Relaxed surfaces of Mg3Se4AlTeLi (R-3m)

Miller indices refer to the conventional cell with roughly a = 4.0 Å, c = 99.2 Å. A slab's termination, or an adsorbate's site, needn't be the most stable one. Unless it was free, the lattice is the bulk crystal's, which may come from another functional.

A (11-23) slab (12 Al, 12 Li, 36 Mg, 48 Se and 12 Te atoms), relaxed in r2SCAN+rVV10 with the first 44 atoms held:
120
Lattice="6.8872 0 0 -1.1479 33.1059 0 0 0 26.1345" pbc="T T F"
Mg 3.444 13.036 10.943
Se 5.739 14.59 11.036
Mg 1.148 16.135 11.129
Se 3.444 17.68 11.222
Mg 5.739 19.234 11.316
Se 1.148 20.788 11.409
Li 3.444 21.583 11.457
Te 3.444 24.573 11.637
Al 5.739 25.851 11.714
Se 5.739 28.14 11.851
Mg 3.444 29.513 11.934
Se 1.148 31.083 12.028
Mg 5.739 32.628 12.121
Se 4.591 1.068 12.214
Mg 2.296 2.637 12.309
Se 0 4.011 12.391
Al 0 6.3 12.529
Te 2.296 7.577 12.606
Li 2.296 10.568 12.786
Se 4.591 11.363 12.834
Mg 0 12.917 12.927
Se 2.296 14.47 13.021
Mg 4.591 16.016 13.114
Se 0 17.561 13.207
Mg 2.296 19.114 13.3
Se 4.591 20.669 13.394
Li 0 21.464 13.441
Te 0 24.454 13.621
Al 2.296 25.732 13.698
Se 2.296 28.02 13.836
Mg 0 29.394 13.919
Se 4.591 30.964 14.013
Mg 2.296 32.509 14.106
Se 1.148 0.948 14.199
Mg 5.739 2.518 14.293
Se 3.444 3.891 14.376
Al 3.444 6.18 14.514
Te 5.739 7.458 14.591
Li 5.739 10.448 14.771
Se 1.148 11.243 14.818
Mg 3.444 12.797 14.912
Se 5.739 14.351 15.005
Mg 1.148 15.896 15.098
Se 3.444 17.442 15.191
Te 3.128 25.042 7.224
Se 3.829 17.768 7.276
Se 1.024 20.801 7.347
Se 5.473 28.599 7.55
Li 3.015 22.142 7.667
Mg 1.716 16.658 7.765
Mg 5.763 19.495 7.778
Se 0.246 4.065 8.077
Al 5.066 26.432 8.104
Se 1.07 31.336 8.146
Te 2.593 7.629 8.203
Se 4.665 1.277 8.332
Mg 3.197 29.756 8.312
Mg 5.74 32.839 8.57
Mg 2.544 2.831 8.678
Al 0.595 6.187 8.785
Se 4.757 11.748 8.776
Li 2.732 10.513 8.99
Se 2.138 14.581 9.006
Se -0.001 17.709 9.253
Mg 2.325 19.499 9.295
Se 4.527 21.065 9.346
Mg -0.028 13.01 9.365
Mg 4.518 16.27 9.361
Li 0.04 21.814 9.407
Te -0.186 24.84 9.459
Al 2.274 25.829 9.55
Mg -0.086 29.592 9.786
Se 2.162 28.125 9.956
Se 4.553 31.16 10.089
Mg 2.292 32.748 10.086
Mg 5.806 2.797 10.194
Se 1.184 1.229 10.273
Al 3.492 6.574 10.405
Te 5.929 7.598 10.405
Se 3.572 4.246 10.511
Li 5.715 10.62 10.756
Se 1.242 11.338 10.766
Se 1.004 20.752 15.446
Li 3.38 21.408 15.479
Mg 5.612 19.033 15.576
Se 5.61 27.774 15.704
Te 3.248 24.42 15.81
Al 5.682 25.443 15.846
Mg 3.374 29.219 16.05
Se 1.112 30.8 15.95
Se 4.627 0.877 16.14
Mg 5.739 32.39 16.152
Se 0.13 3.911 16.257
Mg 2.367 2.449 16.438
Al 0.063 6.212 16.679
Te 2.49 7.245 16.762
Li 2.261 10.345 16.831
Se 4.652 10.939 16.827
Se 2.336 14.298 16.793
Mg 2.167 18.917 16.858
Mg 4.861 15.647 17.081
Se 0.066 17.399 17.067
Mg 0.074 12.819 17.299
Li -0.467 21.386 17.358
Se 4.249 20.381 17.489
Al 1.696 25.824 17.453
Mg -0.249 29.187 17.544
Mg 2.292 32.3 17.657
Mg 5.985 2.298 17.917
Se 4.518 30.749 17.891
Te -0.301 24.387 18.031
Se 1.22 0.698 18.075
Se 2.049 27.954 18.139
Al 4.04 5.648 18.222
Mg 3.425 12.65 18.419
Se 3.691 3.447 18.653
Li 6.095 10.183 18.652
Te 6.029 7.015 18.96
Se 1.37 11.154 18.95
Se 5.435 14.08 19.007

A (1 0 -1 10) slab (8 Al, 8 Li, 24 Mg, 32 Se and 8 Te atoms), relaxed in r2SCAN+rVV10 with the first 40 atoms held:
80
Lattice="3.9763 0 0 0 34.9829 0 0 0 29.1716" pbc="T T F"
Te 1.988 1.22 11.396
Se 1.988 15.115 11.43
Se 1.988 29.289 11.367
Se 0 32.451 11.484
Mg 1.988 7.026 11.809
Al 1.988 20.66 11.934
Li 0 16.244 12.253
Se 0 8.873 12.383
Mg 1.988 24.879 12.899
Mg 1.988 10.712 12.959
Mg 0 28.203 12.959
Mg 1.988 31.528 13.02
Se 0 12.551 13.536
Li 0 5.18 13.666
Al 1.988 0.764 13.984
Mg 1.988 14.398 14.109
Se 0 23.956 14.435
Se 1.988 6.309 14.489
Te 1.988 20.204 14.523
Te 0 2.35 14.649
Se 1.988 27.118 14.552
Se 0 30.419 14.62
Se 0 16.245 14.683
Se 1.988 33.581 14.737
Mg 0 8.156 15.062
Al 0 21.79 15.187
Li 1.988 17.374 15.506
Se 1.988 10.003 15.636
Mg 0 11.842 16.212
Mg 0 26.009 16.152
Mg 1.988 29.333 16.212
Mg 0 32.658 16.273
Se 1.988 13.681 16.789
Li 1.988 6.309 16.919
Al 0 1.894 17.237
Mg 0 15.528 17.362
Se 0 7.439 17.742
Se 1.988 25.086 17.688
Te 0 21.334 17.776
Se 0 28.248 17.804
Li 0 3.867 6.712
Se 1.988 4.573 7.739
Te 0 34.585 8.016
Se 0 25.92 8.139
Se 1.988 30.707 8.051
Al 1.988 32.913 8.464
Mg 0 6.234 8.815
Se 1.988 7.995 9.186
Mg 1.988 26.682 9.612
Mg 0 24.051 9.883
Mg 0 30.322 9.867
Mg 0 9.77 9.966
Li 1.988 4.073 10.184
Se 1.988 11.562 10.304
Al 0 34.643 10.704
Mg 0 13.362 11.058
Te 0 19.287 11.073
Se 1.988 22.914 11.052
Se 0 5.146 11.199
Se 0 26.076 11.597
Se 1.988 31.461 17.575
Se 1.988 17.408 17.972
Te 1.988 3.266 18.099
Mg 1.988 9.192 18.114
Se 0 34.623 18.119
Al 1.988 22.893 18.468
Se 0 10.992 18.867
Li 0 18.481 18.988
Mg 1.988 12.783 19.206
Mg 1.988 27.214 19.305
Mg 1.988 33.486 19.288
Mg 0 30.854 19.56
Se 0 14.559 19.986
Mg 1.988 16.32 20.357
Al 0 24.623 20.707
Se 1.988 31.617 21.033
Se 0 26.83 21.121
Te 1.988 22.952 21.156
Se 0 17.981 21.433
Li 1.988 18.687 22.459

A (11-26) slab (12 Al, 12 Li, 36 Mg, 48 Se and 12 Te atoms), relaxed in r2SCAN+rVV10 with the first 44 atoms held:
120
Lattice="6.8872 0 0 2.2957 33.2845 0 0 0 25.9786" pbc="T T F"
Se 2.296 13.918 10.923
Se 8.035 30.56 10.923
Mg 4.591 15.455 11.108
Mg 5.739 32.097 11.108
Se 1.148 0.349 11.293
Se 6.887 16.992 11.293
Mg 5.739 1.911 11.481
Mg 2.296 18.537 11.479
Se 3.444 3.277 11.645
Se 4.591 20.083 11.665
Li 6.887 20.873 11.76
Al 3.444 5.553 11.919
Te 5.739 6.824 12.072
Te 6.887 23.848 12.118
Al 2.296 25.118 12.271
Li 5.739 9.798 12.43
Se 1.148 10.589 12.525
Se 2.296 27.395 12.545
Mg 3.444 12.135 12.711
Mg 6.887 28.761 12.709
Se 5.739 13.68 12.897
Se 4.591 30.323 12.897
Mg 1.148 15.217 13.082
Mg 2.296 31.859 13.082
Se 4.591 0.112 13.267
Se 3.444 16.754 13.267
Mg 2.296 1.673 13.455
Mg 5.739 18.299 13.453
Se 6.887 3.039 13.619
Se 8.035 19.845 13.639
Li 3.444 20.636 13.734
Al 6.887 5.316 13.893
Te 2.296 6.587 14.046
Te 3.444 23.61 14.092
Al 5.739 24.881 14.245
Li 2.296 9.561 14.404
Se 4.591 10.352 14.499
Se 5.739 27.158 14.519
Mg 6.887 11.897 14.685
Mg 3.444 28.524 14.683
Se 2.296 13.443 14.871
Se 8.035 30.085 14.871
Mg 4.591 14.98 15.056
Mg 5.739 31.622 15.056
Se 0.782 0.696 7.36
Se 3.493 3.602 7.354
Se 7.258 17.303 7.357
Te 5.982 7.079 7.567
Se 4.457 20.328 7.6
Mg 5.155 16.144 7.784
Te 6.627 24.612 7.764
Mg 5.139 32.76 7.773
Mg 5.726 2.419 7.894
Mg 2.309 18.988 7.959
Li 6.455 21.628 7.996
Se 2.233 28.05 8.312
Al 4.074 5.597 8.391
Se 1.342 11.155 8.508
Li 6.19 9.888 8.599
Al 8.669 25.845 8.621
Se 5.599 14.008 8.908
Se 4.737 30.629 8.92
Mg 3.431 12.419 9.18
Mg 6.882 29.063 9.155
Se 4.552 0.524 9.266
Se 3.44 17.126 9.324
Mg 2.291 2.34 9.431
Mg 7.938 15.674 9.354
Mg 2.323 32.414 9.366
Mg 5.765 18.9 9.479
Se 7.964 20.477 9.61
Li 3.482 21.18 9.725
Se 6.927 3.61 9.751
Al 6.79 5.971 9.768
Te 2.389 6.928 9.912
Te 3.295 24.178 9.967
Al 5.724 25.206 10.141
Li 2.311 9.888 10.415
Se 4.711 10.648 10.438
Se 5.637 27.479 10.644
Mg 6.967 12.226 10.699
Mg 3.417 28.954 10.759
Se 6.92 16.504 15.127
Se 3.418 33.178 15.165
Se 3.569 2.971 15.469
Mg 5.816 1.449 15.646
Mg 2.209 18.08 15.659
Se 4.478 19.77 15.667
Li 6.844 20.483 15.782
Al 3.496 5.216 16.053
Te 5.926 6.244 16.19
Te 6.702 23.456 16.261
Li 5.697 9.307 16.449
Al 2.228 24.527 16.377
Se 2.167 26.823 16.368
Se 1.197 9.951 16.482
Se 5.788 13.298 16.667
Se 4.566 29.89 16.659
Mg 5.66 17.86 16.943
Mg 2.47 1.219 16.986
Mg 3.478 11.761 17.016
Mg 1.427 14.649 16.986
Mg 6.841 28.42 17.031
Mg 8.935 31.214 17.029
Se 3.535 16.355 17.1
Se 6.833 32.992 17.072
Al 0.592 4.564 17.56
Li 2.99 20.375 17.602
Se 7.742 19.24 17.672
Se 0.224 2.356 17.873
Al 5.153 24.829 17.962
Li 2.653 8.969 18.201
Mg 6.84 11.527 18.182
Mg 3.374 28.211 18.228
Te 2.581 5.89 18.381
Te 3.185 23.302 18.448
Se 4.769 10.037 18.599
Se 1.967 12.947 18.816
Se 8.267 29.608 18.846
Se 5.582 26.852 18.857
